Relaxed structures from a DFT study of MoCl5 adsorbed on amorphous Si2N2O with 1.7 NH2, 3.4 OH and 3.4 NH per nm²

They can include metastable forms and reference structures, such as a clean host or a free molecule. Learned potentials proposed many of the starting structures, and made any amorphous part.

A slab (Cl5H24MoN38O18Si35, net moment 1 μB), relaxed in r2SCAN+rVV10 with the first 43 atoms held:
121
Lattice="10.922 0 0 0.0679 10.7905 0 0 0 33" pbc="T T F"
H 0.708 9.594 5
H 10.115 7.177 5.79
N 0.896 10.101 5.853
H 7.609 5.787 5.981
H 4.85 7.588 6.139
H 3.106 3.447 6.18
H 0.412 4.178 6.151
H 6.426 8.573 6.28
H 3.903 5.499 6.486
H 7.761 3.693 6.649
O 9.733 1.228 6.785
H 4.053 0.94 6.923
N 7.094 8.241 6.956
Si 10.594 10.637 6.956
N 2.712 3.195 7.079
Si 4.576 6.609 7.206
Si 7.427 6.565 7.23
Si 10.137 7.73 7.165
N 9.49 9.339 7.226
N 7.232 0.273 7.261
Si 1.631 9.395 7.302
H 3.095 9.39 7.338
N 7.762 3.068 7.436
Si 1.142 3.917 7.402
H 6.286 0.528 7.525
Si 8.35 1.5 7.583
N 0.922 7.84 7.628
Si 3.59 1.934 7.909
Si 7.85 9.495 7.861
N 6.018 6.035 8.082
N 8.939 6.819 8.06
N 0.775 10.541 8.269
N 3.588 7.161 8.469
O 0.424 2.97 8.571
N 1.164 5.246 8.554
Si 1.85 6.815 8.665
O 4.874 2.335 8.835
O 2.588 1.441 9.069
Si 8.107 3.356 9.133
N 8.503 1.684 9.304
N 9.365 4.446 9.44
Si 9.002 6.091 9.548
Si 0.161 4.258 9.594
Si 1.456 0.441 9.609
N 7.649 9.663 9.613
Si 6.162 5.469 9.729
N 6.687 3.83 9.956
Si 3.834 7.18 10.185
Si 7.769 0.54 10.261
Si 5.559 2.576 10.292
O 10.343 6.602 10.287
N 2.104 7.259 10.346
O 2.452 10.041 10.275
N 7.519 6.313 10.391
O 4.799 5.897 10.5
N 0.423 1.041 10.883
N 6.274 1.126 10.991
O 4.395 8.375 11.133
Si 1.813 8.784 11.073
N 0.141 9.111 11.072
O 4.573 3.406 11.268
N 0.436 4.013 11.319
Si 7.963 9.207 11.322
Si 10.43 7.643 11.544
N 8.8 10.726 11.538
Si 10.469 10.611 11.693
Si 0.833 2.404 11.867
Si 8.009 6.412 12.032
N 8.832 7.911 11.961
N 2.459 2.22 12.296
N 6.645 9.321 12.424
Si 5.948 0.163 12.462
Si 3.661 3.383 12.579
N 8.995 5.135 12.697
Si 10.754 5.081 12.671
N 0.367 6.746 12.698
N 2.322 8.672 12.72
Si 4.002 8.953 12.663
N 4.341 10.662 12.752
O 3.156 4.795 13.17
O 0.014 2.146 13.287
O 10.743 10.475 13.308
Si 3.268 1.114 13.366
N 6.933 6.451 13.352
O 6.639 0.997 13.727
N 4.416 2.412 13.78
Si 1.367 7.685 13.781
Si 6.472 8.113 13.751
N 4.79 8.168 13.94
O 6.926 3.688 13.986
Si 7.803 5.075 14.01
Si 0.371 0.86 14.249
N 0.554 4.583 14.158
Si 6.019 2.386 14.262
H 0.335 3.633 14.426
H 4.271 7.429 14.409
N 2.068 0.634 14.465
Si 2.2 5.016 14.501
H 10.712 9.049 14.593
N 2.327 6.681 14.794
O 0.499 8.477 14.909
O 7.374 8.685 14.965
H 2.344 10.702 15.146
H 9.779 5.259 15.208
N 8.768 5.246 15.433
O 10.656 0.916 15.711
O 2.736 4.094 15.732
H 2.177 6.932 15.766
H 7.565 8.166 15.759
H 9.918 1.47 16.005
N 5.963 2.276 16.083
H 5.486 1.438 16.411
H 5.467 3.103 16.438
H 6.914 2.321 16.528
H 2.126 3.99 16.471
Cl 6.218 5.46 16.526
Cl 8.712 2.778 17.273
Mo 8.585 5.298 17.331
Cl 10.868 5.237 17.684
Cl 8.61 7.582 17.695
Cl 7.589 4.903 19.347

A slab (Cl5H24MoN38O18Si35, net moment 1 μB), relaxed in r2SCAN+rVV10 with the first 43 atoms held:
121
Lattice="10.922 0 0 0.0679 10.7905 0 0 0 33" pbc="T T F"
H 0.708 9.594 5
H 10.115 7.177 5.79
N 0.896 10.101 5.853
H 7.609 5.787 5.981
H 4.85 7.588 6.139
H 3.106 3.447 6.18
H 0.412 4.178 6.151
H 6.426 8.573 6.28
H 3.903 5.499 6.486
H 7.761 3.693 6.649
O 9.733 1.228 6.785
H 4.053 0.94 6.923
N 7.094 8.241 6.956
Si 10.594 10.637 6.956
N 2.712 3.195 7.079
Si 4.576 6.609 7.206
Si 7.427 6.565 7.23
Si 10.137 7.73 7.165
N 9.49 9.339 7.226
N 7.232 0.273 7.261
Si 1.631 9.395 7.302
H 3.095 9.39 7.338
N 7.762 3.068 7.436
Si 1.142 3.917 7.402
H 6.286 0.528 7.525
Si 8.35 1.5 7.583
N 0.922 7.84 7.628
Si 3.59 1.934 7.909
Si 7.85 9.495 7.861
N 6.018 6.035 8.082
N 8.939 6.819 8.06
N 0.775 10.541 8.269
N 3.588 7.161 8.469
O 0.424 2.97 8.571
N 1.164 5.246 8.554
Si 1.85 6.815 8.665
O 4.874 2.335 8.835
O 2.588 1.441 9.069
Si 8.107 3.356 9.133
N 8.503 1.684 9.304
N 9.365 4.446 9.44
Si 9.002 6.091 9.548
Si 0.161 4.258 9.594
Si 1.46 0.439 9.613
N 7.652 9.658 9.608
Si 6.163 5.465 9.732
N 6.686 3.827 9.952
Si 3.83 7.172 10.191
Si 7.761 0.541 10.257
Si 5.564 2.567 10.292
O 10.336 6.612 10.287
N 2.1 7.254 10.346
O 2.45 10.029 10.265
N 7.524 6.309 10.387
O 4.794 5.886 10.495
N 0.434 1.04 10.887
N 6.263 1.108 10.969
O 4.384 8.365 11.149
Si 1.805 8.779 11.07
N 0.134 9.108 11.073
O 4.594 3.359 11.301
N 0.42 4.023 11.319
Si 7.956 9.205 11.321
N 8.797 10.722 11.525
Si 10.426 7.638 11.555
Si 10.467 10.613 11.683
Si 0.831 2.424 11.87
Si 8.01 6.408 12.032
N 8.824 7.913 11.97
N 2.449 2.236 12.334
Si 5.91 0.173 12.449
N 6.622 9.329 12.402
Si 3.686 3.37 12.613
Si 10.745 5.071 12.722
N 0.363 6.74 12.706
N 2.303 8.678 12.721
Si 3.975 8.975 12.665
N 8.982 5.152 12.764
N 4.297 10.681 12.75
O 3.203 4.822 13.116
O 10.883 2.152 13.25
N 6.862 6.449 13.275
O 10.699 10.473 13.31
Si 3.235 1.126 13.421
O 6.594 0.974 13.71
Si 6.442 8.089 13.692
O 6.78 3.696 13.793
Si 1.368 7.673 13.787
N 4.375 2.408 13.885
Si 7.674 5.047 13.974
N 4.775 8.214 13.958
N 0.636 4.561 14.144
Si 0.31 0.887 14.226
Si 6.034 2.362 14.368
H 4.243 7.459 14.392
N 1.991 0.674 14.505
Si 2.265 5.02 14.474
H 10.751 9.07 14.537
H 0.335 3.709 14.588
N 2.36 6.689 14.782
O 0.498 8.48 14.906
O 7.41 8.411 14.968
H 2.248 10.743 15.194
H 3.358 3.391 15.482
H 7.266 9.217 15.473
N 8.049 5.217 15.614
H 9.529 0.98 15.669
O 10.49 1.001 15.658
O 2.842 4.172 15.733
H 2.236 6.937 15.761
H 8.533 6.052 15.914
N 6.404 2.288 16.029
H 8.328 4.409 16.15
H 6.174 1.453 16.549
H 6.238 3.107 16.597
Cl 4.182 10.456 16.79
Cl 5.477 6.748 17.082
Mo 4.825 8.649 17.992
Cl 6.975 9.573 17.962
Cl 2.605 8.008 18.075
Cl 4.846 8.801 20.22

A slab (H24N38O18Si35), relaxed in r2SCAN+rVV10 with the first 43 atoms held:
115
Lattice="10.922 0 0 0.0679 10.7905 0 0 0 29" pbc="T T F"
H 0.708 9.594 5
H 10.115 7.177 5.79
N 0.896 10.101 5.853
H 7.609 5.787 5.981
H 4.85 7.588 6.139
H 3.106 3.447 6.18
H 0.412 4.178 6.151
H 6.426 8.573 6.28
H 3.903 5.499 6.486
H 7.761 3.693 6.649
O 9.733 1.228 6.785
H 4.053 0.94 6.923
N 7.094 8.241 6.956
Si 10.594 10.637 6.956
N 2.712 3.195 7.079
Si 4.576 6.609 7.206
Si 7.427 6.565 7.23
Si 10.137 7.73 7.165
N 9.49 9.339 7.226
N 7.232 0.273 7.261
Si 1.631 9.395 7.302
H 3.095 9.39 7.338
N 7.762 3.068 7.436
Si 1.142 3.917 7.402
H 6.286 0.528 7.525
Si 8.35 1.5 7.583
N 0.922 7.84 7.628
Si 3.59 1.934 7.909
Si 7.85 9.495 7.861
N 6.018 6.035 8.082
N 8.939 6.819 8.06
N 0.775 10.541 8.269
N 3.588 7.161 8.469
O 0.424 2.97 8.571
N 1.164 5.246 8.554
Si 1.85 6.815 8.665
O 4.874 2.335 8.835
O 2.588 1.441 9.069
Si 8.107 3.356 9.133
N 8.503 1.684 9.304
N 9.365 4.446 9.44
Si 9.002 6.091 9.548
Si 0.161 4.258 9.594
Si 1.459 0.438 9.608
N 7.656 9.655 9.61
Si 6.165 5.468 9.731
N 6.687 3.829 9.954
Si 3.833 7.173 10.189
Si 7.765 0.535 10.253
Si 5.567 2.565 10.289
O 10.336 6.614 10.285
N 2.102 7.256 10.347
O 2.452 10.035 10.271
N 7.525 6.313 10.397
O 4.796 5.888 10.499
N 0.431 1.038 10.885
N 6.263 1.103 10.96
O 4.387 8.366 11.147
Si 1.812 8.78 11.071
N 0.141 9.109 11.087
O 4.595 3.357 11.299
N 0.423 4.019 11.317
Si 7.958 9.205 11.319
N 8.797 10.725 11.534
Si 10.431 7.636 11.553
Si 10.464 10.615 11.682
Si 0.833 2.419 11.861
Si 8.01 6.417 12.041
N 8.834 7.919 11.985
N 2.449 2.226 12.325
Si 5.922 0.174 12.445
N 6.628 9.327 12.409
Si 3.679 3.369 12.603
Si 10.745 5.064 12.711
N 0.372 6.728 12.695
N 2.312 8.673 12.724
Si 3.988 8.97 12.667
N 8.986 5.151 12.754
N 4.309 10.679 12.756
O 3.18 4.817 13.109
O 10.893 2.157 13.25
N 6.903 6.47 13.322
O 10.71 10.486 13.319
Si 3.242 1.124 13.413
O 6.608 1.011 13.68
Si 6.444 8.111 13.726
O 6.728 3.736 13.808
Si 1.375 7.659 13.773
N 4.361 2.415 13.884
Si 7.704 5.032 13.981
N 4.776 8.21 13.965
N 0.615 4.562 14.147
Si 0.326 0.903 14.23
Si 6.019 2.371 14.354
H 4.253 7.46 14.412
H 10.881 9.18 14.418
N 2.007 0.68 14.517
Si 2.247 5.003 14.469
H 0.3 3.716 14.593
N 2.343 6.672 14.789
O 0.471 8.482 14.86
H 8.206 8.461 15.059
O 7.253 8.584 15.066
H 2.271 10.757 15.209
H 3.337 3.366 15.446
N 8.197 5.062 15.591
H 9.54 1.005 15.654
O 10.502 1.01 15.661
O 2.82 4.14 15.72
H 2.216 6.916 15.764
H 8.962 5.636 15.908
N 6.363 2.244 16.023
H 8.083 4.231 16.152
H 6.286 1.326 16.437
H 5.99 2.938 16.657
